Relaxed structures from a DFT study of C on Si's site next to Zn on Si's site in Si (Fd-3m)

They can include metastable forms and reference structures, such as a clean host or a free molecule. Learned potentials proposed many of the starting structures, and made any amorphous part.

A periodic cell (CSi214Zn, net moment 2 μB), relaxed in HSE06:
216
Lattice="16.3327 0 0 0 0 16.3327 0 -16.3327 0" pbc="T T T"
Si 0.52 -15.918 0.521
Si 14.557 -1.882 0.521
Si 6.121 -15.658 0.679
Si 11.597 -15.659 0.665
Si 3.344 -12.991 0.67
Si 14.298 -12.957 0.666
Si 8.853 -12.938 0.674
Si 0.679 -10.216 0.679
Si 6.113 -10.227 0.675
Si 11.576 -10.214 0.674
Si 3.406 -7.493 0.683
Si 8.866 -7.474 0.675
Si 14.296 -7.482 0.679
Si 0.697 -4.772 0.698
Si 6.132 -4.768 0.683
Si 11.629 -4.706 0.67
Si 3.41 -2.059 0.698
Si 8.855 -2.04 0.679
Si 15.656 -14.394 1.954
Si 4.75 -14.302 2.035
Si 10.219 -14.296 2.033
Si 2.034 -11.589 2.034
Si 7.486 -11.577 2.037
Si 12.934 -11.581 2.033
Si 4.765 -8.858 2.042
Si 15.654 -8.85 2.039
Si 10.215 -8.848 2.037
Si 7.496 -6.127 2.042
Si 12.94 -6.111 2.035
Si 10.228 -3.395 2.034
Si 15.671 -3.37 2.009
Si 2.009 -0.7 2.009
Si 7.489 -0.683 2.039
Si 13.032 -0.685 1.954
Si 2.051 -6.138 2.051
Si 4.776 -3.413 2.051
Si 0.669 -12.991 3.345
Si 11.629 -2.031 3.345
Si 3.376 -15.665 3.377
Si 8.855 -15.657 3.396
Si 14.294 -15.655 3.394
Si 6.117 -12.938 3.394
Si 11.573 -12.935 3.398
Si 3.397 -10.222 3.398
Si 8.848 -10.209 3.395
Si 14.295 -10.217 3.396
Si 0.683 -7.493 3.406
Si 6.129 -7.49 3.401
Si 11.577 -7.479 3.394
Si 3.41 -4.772 3.41
Si 8.86 -4.759 3.398
Si 14.303 -4.738 3.377
Si 0.697 -2.059 3.411
Si 6.132 -2.045 3.406
Si 15.655 -11.604 4.731
Si 15.657 -6.111 4.75
Si 4.749 -0.686 4.75
Si 10.242 -0.684 4.731
Si 2.035 -14.302 4.75
Si 7.484 -14.296 4.756
Si 12.934 -14.296 4.759
Si 4.762 -11.576 4.762
Si 10.208 -11.57 4.757
Si 2.041 -8.858 4.766
Si 7.488 -8.85 4.763
Si 12.935 -8.845 4.756
Si 4.769 -6.131 4.77
Si 10.214 -6.123 4.762
Si 2.051 -3.413 4.777
Si 7.496 -3.403 4.766
Si 12.94 -3.396 4.75
Si 15.658 -0.687 4.754
Si 0.679 -15.658 6.121
Si 6.115 -15.657 6.116
Si 11.572 -15.654 6.119
Si 3.394 -12.938 6.118
Si 8.842 -12.931 6.117
Si 14.292 -12.934 6.119
Si 0.675 -10.227 6.113
Si 6.122 -10.21 6.122
Si 11.57 -10.204 6.117
Si 3.4 -7.49 6.129
Si 8.849 -7.484 6.122
Si 14.295 -7.477 6.116
Si 0.683 -4.768 6.132
Si 6.129 -4.762 6.129
Si 11.577 -4.755 6.118
Si 3.406 -2.045 6.132
Si 8.866 -2.036 6.113
Si 14.296 -2.041 6.121
Si 4.755 -14.296 7.484
Si 10.204 -14.293 7.477
Si 15.652 -14.295 7.483
Si 2.037 -11.576 7.486
Si 7.483 -11.57 7.483
Si 12.931 -11.566 7.477
Si 4.762 -8.85 7.488
Si 10.209 -8.844 7.483
Si 15.654 -8.844 7.483
Si 2.041 -6.127 7.497
Si 7.488 -6.124 7.488
Si 12.935 -6.117 7.484
Si 4.765 -3.403 7.497
Si 10.215 -3.398 7.486
Si 15.654 -3.4 7.489
Si 2.039 -0.683 7.489
Si 7.482 -0.683 7.482
Si 12.934 -0.68 7.483
Si 14.29 -15.652 8.848
Si 8.844 -15.65 8.845
Si 6.117 -12.931 8.843
Si 11.562 -12.924 8.835
Si 3.395 -10.209 8.848
Si 8.843 -10.205 8.843
Si 14.288 -10.206 8.845
Si 6.122 -7.484 8.849
Si 11.569 -7.478 8.843
Si 8.848 -4.757 8.848
Si 3.395 -15.657 8.855
Si 0.674 -12.938 8.853
Si 0.675 -7.474 8.866
Si 3.397 -4.759 8.861
Si 14.295 -4.757 8.855
Si 0.679 -2.04 8.855
Si 6.113 -2.036 8.866
Si 11.576 -2.036 8.853
Si 2.033 -14.295 10.22
Si 7.476 -14.293 10.205
Si 12.922 -14.284 10.194
Si 4.757 -11.57 10.209
Si 10.204 -11.565 10.204
Si 15.647 -11.572 10.211
Si 2.037 -8.848 10.215
Si 7.483 -8.844 10.209
Si 12.931 -8.838 10.205
Si 4.762 -6.123 10.215
Si 10.208 -6.118 10.209
Si 15.655 -6.092 10.243
Si 2.034 -3.395 10.228
Si 7.486 -3.398 10.215
Si 12.934 -3.394 10.219
Si 4.73 -0.684 10.243
Si 10.211 -0.676 10.211
Si 15.649 -0.677 10.216
Si 0.665 -15.659 11.597
Si 6.118 -15.653 11.573
Si 11.574 -15.633 11.574
Si 3.398 -12.935 11.574
Si 8.835 -12.924 11.563
Si 14.271 -12.936 11.575
Si 0.674 -10.214 11.576
Si 6.117 -10.204 11.57
Si 11.562 -10.196 11.563
Si 3.394 -7.479 11.577
Si 8.842 -7.478 11.57
Si 14.292 -7.48 11.573
Si 6.117 -4.755 11.577
Si 11.573 -4.759 11.574
Si 0.669 -4.706 11.63
Si 3.344 -2.031 11.63
Si 8.853 -2.036 11.576
Si 14.298 -2.027 11.596
Si 4.758 -14.296 12.935
Si 10.194 -14.284 12.923
Si 15.623 -14.291 12.93
Si 2.033 -11.581 12.934
Si 7.476 -11.566 12.931
Si 12.922 -11.556 12.923
Si 4.755 -8.845 12.935
Si 10.204 -8.838 12.932
Si 15.652 -8.844 12.934
Si 2.035 -6.111 12.941
Si 7.484 -6.117 12.935
Si 12.934 -6.12 12.935
Si 4.75 -3.396 12.941
Si 10.219 -3.394 12.934
Si 7.482 -0.68 12.934
Si 12.93 -0.652 12.929
Si 15.656 -3.315 13.032
Si 1.953 -0.685 13.033
Si 3.394 -15.655 14.294
Si 8.847 -15.652 14.291
Si 0.665 -12.958 14.298
Si 6.118 -12.934 14.292
Si 11.574 -12.936 14.272
Si 3.395 -10.217 14.296
Si 8.844 -10.206 14.288
Si 14.29 -10.209 14.291
Si 0.679 -7.482 14.297
Si 6.115 -7.477 14.296
Si 11.572 -7.48 14.292
Si 8.855 -4.757 14.296
Si 14.294 -4.755 14.294
Si 3.376 -4.738 14.304
Si 6.121 -2.041 14.297
Si 11.597 -2.027 14.298
Zn 14.586 -15.948 14.587
Si 0.52 -1.882 14.557
Si 12.93 -14.291 15.624
Si 10.211 -11.572 15.648
Si 15.649 -11.577 15.649
Si 10.216 -0.677 15.649
Si 1.953 -14.394 15.656
Si 7.482 -14.295 15.652
Si 4.73 -11.604 15.656
Si 2.039 -8.85 15.654
Si 7.482 -8.844 15.655
Si 12.934 -8.844 15.652
Si 4.749 -6.111 15.657
Si 10.242 -6.092 15.656
Si 15.658 -6.116 15.658
Si 2.008 -3.37 15.671
Si 7.489 -3.4 15.654
Si 13.032 -3.315 15.656
Si 4.754 -0.687 15.658
C 15.786 -0.815 15.787

A periodic cell (CSi214Zn, charge -2), relaxed in HSE06:
216
Lattice="16.3327 0 0 0 0 16.3327 0 -16.3327 0" pbc="T T T"
Si 0.429 -15.839 0.493
Si 14.478 -1.79 0.493
Si 6.11 -15.665 0.668
Si 11.577 -15.645 0.688
Si 3.341 -12.994 0.662
Si 8.846 -12.934 0.68
Si 14.284 -12.938 0.688
Si 0.677 -10.212 0.676
Si 6.108 -10.222 0.675
Si 11.573 -10.207 0.68
Si 3.399 -7.479 0.679
Si 8.861 -7.469 0.675
Si 14.304 -7.47 0.668
Si 6.118 -4.76 0.679
Si 0.722 -4.749 0.672
Si 11.633 -4.702 0.662
Si 3.388 -2.083 0.672
Si 8.851 -2.038 0.676
Si 15.668 -3.319 1.939
Si 1.958 -0.696 1.939
Si 4.745 -14.303 2.029
Si 10.207 -14.29 2.042
Si 15.655 -14.341 1.992
Si 2.035 -11.585 2.032
Si 7.48 -11.572 2.038
Si 12.929 -11.568 2.042
Si 4.758 -8.847 2.036
Si 10.211 -8.841 2.038
Si 15.652 -8.843 2.036
Si 2.03 -6.129 2.048
Si 7.486 -6.119 2.036
Si 12.942 -6.106 2.029
Si 4.768 -3.391 2.048
Si 10.224 -3.396 2.032
Si 7.482 -0.68 2.036
Si 12.98 -0.684 1.992
Si 3.341 -15.67 3.338
Si 14.309 -4.702 3.338
Si 8.846 -15.653 3.399
Si 14.284 -15.645 3.395
Si 0.671 -12.962 3.371
Si 6.113 -12.939 3.394
Si 11.568 -12.929 3.404
Si 3.397 -10.215 3.394
Si 8.845 -10.206 3.399
Si 14.292 -10.207 3.399
Si 0.682 -7.49 3.406
Si 6.124 -7.485 3.398
Si 11.578 -7.474 3.394
Si 3.404 -4.765 3.397
Si 8.854 -4.758 3.394
Si 0.683 -2.044 3.385
Si 6.129 -2.043 3.406
Si 11.601 -2.032 3.371
Si 2.035 -14.301 4.748
Si 15.652 -11.587 4.745
Si 15.651 -6.092 4.731
Si 12.94 -3.396 4.748
Si 4.731 -0.679 4.731
Si 10.226 -0.68 4.745
Si 15.652 -0.68 4.749
Si 7.48 -14.295 4.76
Si 12.929 -14.29 4.765
Si 4.76 -11.573 4.76
Si 10.207 -11.568 4.765
Si 2.037 -8.854 4.764
Si 7.485 -8.846 4.762
Si 12.934 -8.841 4.76
Si 4.762 -6.123 4.762
Si 10.212 -6.121 4.76
Si 2.04 -3.401 4.756
Si 7.492 -3.398 4.764
Si 0.677 -15.657 6.121
Si 6.108 -15.657 6.111
Si 11.573 -15.653 6.126
Si 3.397 -12.938 6.117
Si 8.845 -12.934 6.126
Si 14.292 -12.934 6.126
Si 0.677 -10.218 6.115
Si 6.123 -10.21 6.123
Si 11.573 -10.206 6.126
Si 3.4 -7.487 6.124
Si 8.849 -7.484 6.123
Si 14.296 -7.469 6.111
Si 0.679 -4.758 6.121
Si 6.126 -4.761 6.124
Si 11.578 -4.758 6.117
Si 3.397 -2.04 6.121
Si 8.857 -2.038 6.114
Si 14.296 -2.038 6.121
Si 4.758 -14.297 7.485
Si 10.211 -14.295 7.492
Si 15.652 -14.296 7.489
Si 2.037 -11.569 7.479
Si 7.485 -11.571 7.487
Si 12.934 -11.572 7.492
Si 4.762 -8.847 7.486
Si 10.21 -8.846 7.487
Si 15.652 -8.85 7.483
Si 2.039 -6.122 7.487
Si 7.486 -6.123 7.486
Si 12.936 -6.119 7.485
Si 4.762 -3.4 7.487
Si 10.208 -3.398 7.479
Si 15.654 -3.398 7.49
Si 2.037 -0.683 7.49
Si 7.489 -0.68 7.483
Si 12.935 -0.68 7.489
Si 0.682 -12.926 8.843
Si 6.124 -12.935 8.847
Si 3.4 -10.209 8.846
Si 8.849 -10.21 8.849
Si 6.123 -7.484 8.849
Si 11.574 -7.485 8.847
Si 8.848 -4.761 8.846
Si 11.565 -2.043 8.843
Si 3.399 -15.653 8.854
Si 8.861 -15.657 8.863
Si 14.304 -15.665 8.862
Si 11.578 -12.939 8.859
Si 14.296 -10.222 8.863
Si 0.674 -7.481 8.851
Si 3.393 -4.754 8.856
Si 14.292 -4.76 8.854
Si 0.679 -2.04 8.862
Si 6.12 -2.035 8.851
Si 2.03 -14.285 10.203
Si 7.486 -14.297 10.213
Si 12.942 -14.303 10.226
Si 4.762 -11.571 10.21
Si 10.212 -11.573 10.212
Si 15.651 -11.602 10.24
Si 2.039 -8.846 10.21
Si 7.486 -8.847 10.209
Si 12.936 -8.847 10.213
Si 4.761 -6.121 10.211
Si 10.21 -6.123 10.21
Si 15.663 -6.107 10.226
Si 2.037 -3.398 10.233
Si 7.485 -3.4 10.21
Si 12.924 -3.391 10.203
Si 4.746 -0.692 10.226
Si 10.241 -0.679 10.24
Si 15.657 -0.686 10.241
Si 0.722 -15.661 11.584
Si 6.118 -15.653 11.573
Si 11.633 -15.67 11.631
Si 14.309 -12.994 11.631
Si 3.404 -12.935 11.568
Si 8.854 -12.938 11.575
Si 0.68 -10.212 11.574
Si 6.126 -10.209 11.572
Si 11.577 -10.215 11.575
Si 3.393 -7.477 11.578
Si 8.848 -7.487 11.572
Si 14.292 -7.479 11.573
Si 6.116 -4.754 11.578
Si 11.574 -4.765 11.568
Si 0.65 -4.721 11.612
Si 14.3 -2.083 11.584
Si 3.36 -2.011 11.612
Si 8.851 -2.04 11.574
Si 4.768 -14.285 12.942
Si 10.224 -14.301 12.937
Si 2.04 -11.577 12.932
Si 7.492 -11.569 12.934
Si 12.94 -11.585 12.937
Si 10.208 -8.854 12.934
Si 4.761 -8.846 12.933
Si 15.654 -8.843 12.934
Si 2.037 -6.099 12.934
Si 7.485 -6.122 12.933
Si 12.924 -6.129 12.942
Si 4.738 -3.398 12.934
Si 10.216 -3.401 12.932
Si 7.482 -0.683 12.934
Si 15.668 -14.394 13.013
Si 15.676 -3.331 13.001
Si 1.97 -0.705 13.001
Si 13.033 -0.696 13.013
Si 3.388 -15.661 14.25
Si 14.3 -4.749 14.25
Si 8.851 -15.657 14.294
Si 11.601 -12.962 14.301
Si 0.683 -12.948 14.289
Si 6.129 -12.926 14.29
Si 3.397 -10.212 14.292
Si 8.857 -10.218 14.295
Si 14.296 -10.212 14.294
Si 0.679 -7.471 14.293
Si 6.12 -7.481 14.297
Si 11.565 -7.49 14.29
Si 8.851 -4.758 14.292
Si 3.36 -4.721 14.321
Si 6.11 -2.04 14.293
Si 11.587 -2.044 14.289
Si 14.478 -15.839 14.542
Zn 0.434 -1.795 14.538
Si 1.958 -14.394 15.637
Si 12.98 -14.341 15.649
Si 2.037 -8.843 15.65
Si 4.746 -6.107 15.641
Si 15.657 -6.091 15.647
Si 7.482 -3.398 15.65
Si 1.971 -3.331 15.628
Si 13.033 -3.319 15.637
Si 4.73 -0.686 15.647
Si 7.482 -14.296 15.652
Si 4.731 -11.602 15.654
Si 10.226 -11.587 15.653
Si 15.652 -11.584 15.652
Si 7.489 -8.85 15.652
Si 12.935 -8.843 15.652
Si 10.241 -6.092 15.654
Si 10.223 -0.68 15.652
C 15.518 -0.547 15.786

A periodic cell (CSi214Zn, charge -1, net moment 1 μB), relaxed in HSE06:
216
Lattice="16.3327 0 0 0 0 16.3327 0 -16.3327 0" pbc="T T T"
Si 0.674 -15.683 0.579
Si 11.668 -15.663 0.585
Si 14.303 -13.029 0.585
Si 14.322 -2.035 0.58
Si 6.128 -15.651 0.679
Si 3.421 -12.91 0.676
Si 8.865 -12.94 0.673
Si 0.679 -10.215 0.679
Si 6.136 -10.208 0.678
Si 11.58 -10.226 0.673
Si 3.404 -7.492 0.681
Si 8.848 -7.496 0.678
Si 14.291 -7.488 0.679
Si 0.676 -4.768 0.694
Si 6.132 -4.765 0.681
Si 11.55 -4.781 0.676
Si 3.408 -2.037 0.694
Si 8.854 -2.04 0.679
Si 4.762 -14.29 2.039
Si 10.273 -14.31 1.979
Si 15.691 -14.32 1.992
Si 2.045 -11.57 2.043
Si 7.497 -11.579 2.036
Si 12.949 -11.634 1.979
Si 4.769 -8.852 2.043
Si 10.218 -8.857 2.036
Si 15.652 -8.854 2.039
Si 2.042 -6.132 2.045
Si 7.492 -6.129 2.043
Si 12.93 -6.123 2.039
Si 4.772 -3.403 2.046
Si 10.21 -3.405 2.043
Si 15.633 -3.377 2.006
Si 2.017 -0.661 2.006
Si 7.493 -0.68 2.039
Si 12.959 -0.718 1.993
Si 3.393 -15.66 3.388
Si 8.884 -15.651 3.37
Si 14.306 -15.667 3.355
Si 0.674 -12.94 3.387
Si 6.13 -12.935 3.399
Si 11.583 -12.943 3.381
Si 3.403 -10.21 3.406
Si 8.852 -10.213 3.399
Si 14.29 -10.244 3.37
Si 0.678 -7.492 3.407
Si 6.126 -7.487 3.404
Si 11.575 -7.49 3.399
Si 3.404 -4.764 3.405
Si 8.85 -4.763 3.406
Si 14.299 -4.754 3.388
Si 0.679 -2.04 3.378
Si 6.132 -2.039 3.408
Si 11.58 -2.034 3.387
Si 7.503 -14.297 4.748
Si 12.948 -14.308 4.736
Si 12.937 -8.863 4.748
Si 15.654 -0.681 4.746
Si 2.038 -14.294 4.754
Si 4.765 -11.575 4.765
Si 10.219 -11.579 4.75
Si 15.656 -11.577 4.756
Si 2.041 -8.851 4.771
Si 7.49 -8.85 4.762
Si 4.764 -6.125 4.768
Si 10.214 -6.126 4.765
Si 15.649 -6.123 4.762
Si 2.035 -3.395 4.756
Si 7.49 -3.402 4.771
Si 12.934 -3.399 4.754
Si 4.763 -0.676 4.762
Si 10.216 -0.683 4.756
Si 0.677 -15.654 6.119
Si 6.129 -15.651 6.128
Si 11.58 -15.653 6.113
Si 3.397 -12.935 6.124
Si 8.851 -12.933 6.117
Si 14.293 -12.94 6.113
Si 0.676 -10.214 6.129
Si 6.124 -10.209 6.124
Si 11.572 -10.212 6.117
Si 3.401 -7.484 6.13
Si 8.848 -7.485 6.124
Si 14.291 -7.489 6.128
Si 0.678 -4.761 6.125
Si 6.124 -4.761 6.13
Si 11.575 -4.757 6.124
Si 3.4 -2.038 6.125
Si 8.854 -2.036 6.129
Si 14.294 -2.037 6.119
Si 4.746 -14.296 7.499
Si 10.214 -14.293 7.477
Si 15.649 -14.296 7.487
Si 2.036 -11.578 7.494
Si 7.485 -11.572 7.482
Si 12.933 -11.575 7.477
Si 15.649 -8.855 7.497
Si 4.762 -8.848 7.489
Si 10.212 -8.845 7.482
Si 2.038 -6.121 7.491
Si 7.487 -6.123 7.489
Si 12.936 -6.107 7.499
Si 4.761 -3.398 7.491
Si 10.218 -3.396 7.494
Si 15.651 -3.396 7.489
Si 2.036 -0.678 7.489
Si 7.495 -0.676 7.497
Si 12.936 -0.677 7.487
Si 6.117 -12.931 8.847
Si 11.567 -12.928 8.839
Si 3.397 -10.209 8.85
Si 8.844 -10.204 8.843
Si 11.57 -7.478 8.847
Si 8.848 -4.758 8.85
Si 3.367 -15.649 8.88
Si 8.867 -15.65 8.86
Si 14.288 -15.649 8.858
Si 0.672 -12.939 8.861
Si 14.289 -10.227 8.86
Si 0.675 -7.484 8.854
Si 6.122 -7.483 8.85
Si 3.397 -4.758 8.857
Si 14.288 -4.728 8.88
Si 0.676 -2.036 8.853
Si 6.123 -2.036 8.854
Si 11.578 -2.032 8.861
Si 7.485 -14.29 10.204
Si 12.92 -14.28 10.21
Si 4.752 -11.574 10.214
Si 10.205 -11.566 10.201
Si 15.642 -11.598 10.236
Si 2.034 -8.85 10.216
Si 7.483 -8.843 10.211
Si 12.929 -8.845 10.204
Si 4.761 -6.121 10.215
Si 10.214 -6.112 10.214
Si 15.648 -6.116 10.217
Si 2.034 -3.394 10.221
Si 7.49 -3.395 10.216
Si 4.755 -0.676 10.216
Si 10.238 -0.669 10.236
Si 15.652 -0.679 10.223
Si 1.981 -14.303 10.27
Si 12.943 -3.342 10.27
Si 6.126 -15.649 11.57
Si 11.61 -15.645 11.612
Si 14.285 -12.97 11.612
Si 3.385 -12.937 11.579
Si 8.841 -12.924 11.562
Si 0.673 -10.221 11.575
Si 6.116 -10.207 11.571
Si 11.564 -10.201 11.562
Si 3.394 -7.482 11.575
Si 8.846 -7.477 11.571
Si 14.289 -7.486 11.571
Si 6.122 -4.755 11.575
Si 0.669 -4.75 11.585
Si 11.577 -4.746 11.579
Si 3.39 -2.029 11.584
Si 8.86 -2.034 11.575
Si 0.581 -15.649 11.665
Si 14.289 -1.942 11.665
Si 4.761 -14.293 12.933
Si 10.207 -14.279 12.917
Si 1.982 -11.626 12.943
Si 7.484 -11.567 12.927
Si 12.918 -11.568 12.917
Si 4.745 -8.857 12.935
Si 15.648 -8.852 12.932
Si 10.207 -8.844 12.927
Si 2.033 -6.116 12.939
Si 7.496 -6.105 12.935
Si 12.933 -6.121 12.933
Si 4.756 -3.393 12.939
Si 10.266 -3.343 12.943
Si 7.491 -0.676 12.931
Si 15.641 -3.377 12.961
Si 2.018 -0.669 12.96
Si 15.394 -14.459 13.11
Si 13.099 -0.422 13.11
C 14.16 -15.52 14.156
Si 3.396 -15.638 14.305
Si 8.86 -15.649 14.288
Si 0.597 -13.021 14.299
Si 11.61 -12.97 14.28
Si 6.126 -12.93 14.291
Si 3.372 -10.239 14.289
Si 8.864 -10.224 14.288
Si 14.289 -10.22 14.288
Si 0.675 -7.488 14.294
Si 6.128 -7.489 14.29
Si 11.57 -7.487 14.29
Si 3.396 -4.756 14.301
Si 14.277 -4.756 14.305
Si 8.878 -4.732 14.289
Si 0.683 -2.041 14.318
Si 6.128 -2.035 14.294
Si 11.66 -1.957 14.299
Si 13.102 -14.463 15.392
Zn 15.35 -0.378 15.44
Si 7.492 -14.294 15.648
Si 10.238 -11.599 15.641
Si 7.496 -8.857 15.648
Si 12.933 -8.853 15.648
Si 2.051 -14.27 15.678
Si 4.774 -11.559 15.651
Si 15.655 -11.581 15.651
Si 2.038 -8.853 15.652
Si 4.765 -6.125 15.656
Si 10.199 -6.134 15.651
Si 15.65 -6.122 15.653
Si 2.033 -3.393 15.679
Si 7.492 -3.399 15.652
Si 12.909 -3.411 15.678
Si 4.761 -0.677 15.653
Si 10.221 -0.682 15.651

A periodic cell (CSi214Zn, charge -1, net moment 1 μB), relaxed in HSE06:
216
Lattice="16.3327 0 0 0 0 16.3327 0 -16.3327 0" pbc="T T T"
Si 0.513 -15.911 0.5
Si 14.55 -1.874 0.5
Si 11.595 -15.664 0.65
Si 6.121 -15.658 0.679
Si 3.346 -12.991 0.667
Si 14.303 -12.955 0.65
Si 8.856 -12.94 0.671
Si 0.679 -10.212 0.677
Si 6.116 -10.228 0.675
Si 11.579 -10.217 0.671
Si 3.405 -7.489 0.683
Si 8.867 -7.476 0.675
Si 14.297 -7.481 0.679
Si 0.694 -4.766 0.693
Si 6.128 -4.765 0.683
Si 11.63 -4.707 0.667
Si 3.405 -2.054 0.693
Si 8.852 -2.04 0.677
Si 15.656 -14.391 1.945
Si 13.031 -0.684 1.945
Si 4.751 -14.299 2.035
Si 10.223 -14.304 2.026
Si 2.035 -11.587 2.032
Si 7.49 -11.578 2.035
Si 12.943 -11.583 2.026
Si 4.766 -8.856 2.039
Si 10.217 -8.851 2.035
Si 15.656 -8.847 2.04
Si 2.048 -6.132 2.049
Si 7.496 -6.126 2.039
Si 12.939 -6.112 2.035
Si 4.771 -3.409 2.049
Si 10.227 -3.396 2.031
Si 15.66 -3.363 1.998
Si 2.002 -0.688 1.998
Si 7.486 -0.684 2.04
Si 0.669 -12.991 3.34
Si 11.63 -2.03 3.34
Si 3.374 -15.664 3.374
Si 8.857 -15.657 3.394
Si 14.293 -15.654 3.387
Si 6.122 -12.938 3.394
Si 11.578 -12.939 3.39
Si 3.398 -10.221 3.396
Si 8.851 -10.212 3.396
Si 14.297 -10.217 3.394
Si 0.683 -7.488 3.407
Si 6.129 -7.49 3.399
Si 11.578 -7.483 3.394
Si 3.407 -4.767 3.41
Si 8.86 -4.759 3.396
Si 14.303 -4.735 3.374
Si 0.692 -2.053 3.4
Si 6.127 -2.043 3.407
Si 2.034 -14.301 4.75
Si 15.656 -11.605 4.731
Si 12.94 -3.394 4.75
Si 10.245 -0.684 4.731
Si 7.489 -14.298 4.757
Si 12.936 -14.297 4.757
Si 4.763 -11.575 4.76
Si 10.215 -11.575 4.754
Si 2.042 -8.855 4.764
Si 7.49 -8.851 4.76
Si 12.937 -8.849 4.757
Si 4.768 -6.129 4.767
Si 10.214 -6.124 4.76
Si 15.655 -6.106 4.75
Si 2.045 -3.405 4.772
Si 7.495 -3.402 4.764
Si 4.745 -0.683 4.75
Si 15.656 -0.684 4.752
Si 0.676 -15.656 6.123
Si 6.117 -15.657 6.114
Si 11.576 -15.655 6.121
Si 3.394 -12.937 6.116
Si 8.851 -12.935 6.119
Si 14.294 -12.937 6.121
Si 0.676 -10.226 6.111
Si 6.125 -10.21 6.121
Si 11.574 -10.212 6.119
Si 3.4 -7.488 6.128
Si 8.85 -7.485 6.121
Si 14.296 -7.478 6.114
Si 0.679 -4.758 6.133
Si 6.127 -4.761 6.128
Si 11.576 -4.755 6.116
Si 3.398 -2.04 6.133
Si 8.865 -2.037 6.111
Si 14.295 -2.037 6.123
Si 4.758 -14.297 7.481
Si 10.212 -14.295 7.486
Si 15.651 -14.296 7.492
Si 2.037 -11.576 7.486
Si 7.488 -11.572 7.48
Si 12.934 -11.573 7.486
Si 4.764 -8.849 7.486
Si 10.211 -8.849 7.48
Si 15.654 -8.844 7.482
Si 2.04 -6.121 7.493
Si 7.488 -6.124 7.486
Si 12.936 -6.119 7.481
Si 4.761 -3.4 7.493
Si 10.215 -3.398 7.486
Si 15.652 -3.393 7.497
Si 2.032 -0.68 7.497
Si 7.483 -0.682 7.482
Si 12.935 -0.679 7.492
Si 8.849 -15.657 8.849
Si 6.122 -12.932 8.839
Si 3.398 -10.208 8.846
Si 8.848 -10.209 8.843
Si 14.296 -10.21 8.849
Si 6.122 -7.483 8.848
Si 11.571 -7.482 8.839
Si 8.847 -4.758 8.846
Si 14.291 -15.652 8.864
Si 3.395 -15.65 8.855
Si 0.678 -12.935 8.856
Si 11.577 -12.938 8.854
Si 0.675 -7.47 8.863
Si 3.393 -4.754 8.86
Si 14.289 -4.756 8.854
Si 0.664 -2.025 8.874
Si 6.109 -2.036 8.863
Si 11.574 -2.039 8.856
Si 2.032 -14.299 10.224
Si 7.48 -14.294 10.203
Si 12.933 -14.294 10.232
Si 4.762 -11.57 10.204
Si 10.208 -11.569 10.205
Si 15.645 -11.579 10.222
Si 2.037 -8.843 10.211
Si 7.486 -8.847 10.206
Si 12.934 -8.841 10.203
Si 4.76 -6.12 10.212
Si 10.209 -6.123 10.204
Si 15.654 -6.089 10.241
Si 2.029 -3.39 10.229
Si 7.482 -3.398 10.211
Si 12.938 -3.393 10.223
Si 4.728 -0.682 10.241
Si 10.219 -0.674 10.222
Si 15.638 -0.667 10.255
Si 6.119 -15.653 11.572
Si 11.595 -15.672 11.604
Si 0.653 -15.615 11.618
Si 14.311 -12.956 11.604
Si 3.402 -12.928 11.568
Si 8.841 -12.931 11.565
Si 0.682 -10.21 11.572
Si 6.121 -10.204 11.568
Si 11.57 -10.201 11.565
Si 3.394 -7.476 11.575
Si 8.843 -7.481 11.568
Si 14.293 -7.48 11.572
Si 6.115 -4.754 11.575
Si 11.567 -4.763 11.568
Si 0.663 -4.699 11.631
Si 3.339 -2.023 11.631
Si 8.85 -2.043 11.572
Si 14.254 -2.014 11.617
Si 4.758 -14.293 12.931
Si 10.204 -14.296 12.916
Si 2.062 -11.552 12.934
Si 7.48 -11.568 12.929
Si 12.936 -11.565 12.916
Si 4.764 -8.837 12.932
Si 10.208 -8.841 12.929
Si 15.654 -8.845 12.931
Si 2.032 -6.108 12.938
Si 7.476 -6.125 12.932
Si 12.933 -6.118 12.931
Si 4.747 -3.393 12.938
Si 10.191 -3.423 12.934
Si 7.484 -0.682 12.931
Si 15.623 -14.298 13.03
Si 15.642 -3.304 13.025
Si 1.943 -0.67 13.025
Si 12.938 -0.651 13.03
Si 3.391 -15.651 14.292
Si 8.851 -15.656 14.29
Si 0.703 -12.922 14.265
Si 6.12 -12.935 14.291
Si 11.58 -12.94 14.265
Si 3.413 -10.199 14.292
Si 8.847 -10.208 14.287
Si 14.295 -10.211 14.29
Si 0.679 -7.481 14.295
Si 6.115 -7.476 14.295
Si 11.574 -7.48 14.291
Si 8.838 -4.774 14.292
Si 14.29 -4.752 14.292
Si 3.374 -4.734 14.302
Si 11.561 -2.064 14.264
Si 6.12 -2.039 14.295
Zn 14.595 -15.956 14.502
Si 0.51 -1.871 14.551
Si 1.951 -14.376 15.643
Si 7.484 -14.298 15.649
Si 12.931 -14.291 15.625
Si 10.216 -11.577 15.642
Si 15.667 -11.577 15.638
Si 12.937 -8.845 15.649
Si 13.015 -3.312 15.643
Si 10.217 -0.695 15.638
Si 4.734 -11.601 15.654
Si 2.042 -8.846 15.653
Si 7.484 -8.844 15.652
Si 4.748 -6.109 15.655
Si 10.24 -6.094 15.654
Si 15.656 -6.113 15.655
Si 2.002 -3.363 15.663
Si 7.486 -3.403 15.652
Si 4.752 -0.684 15.655
C 15.785 -0.813 15.787
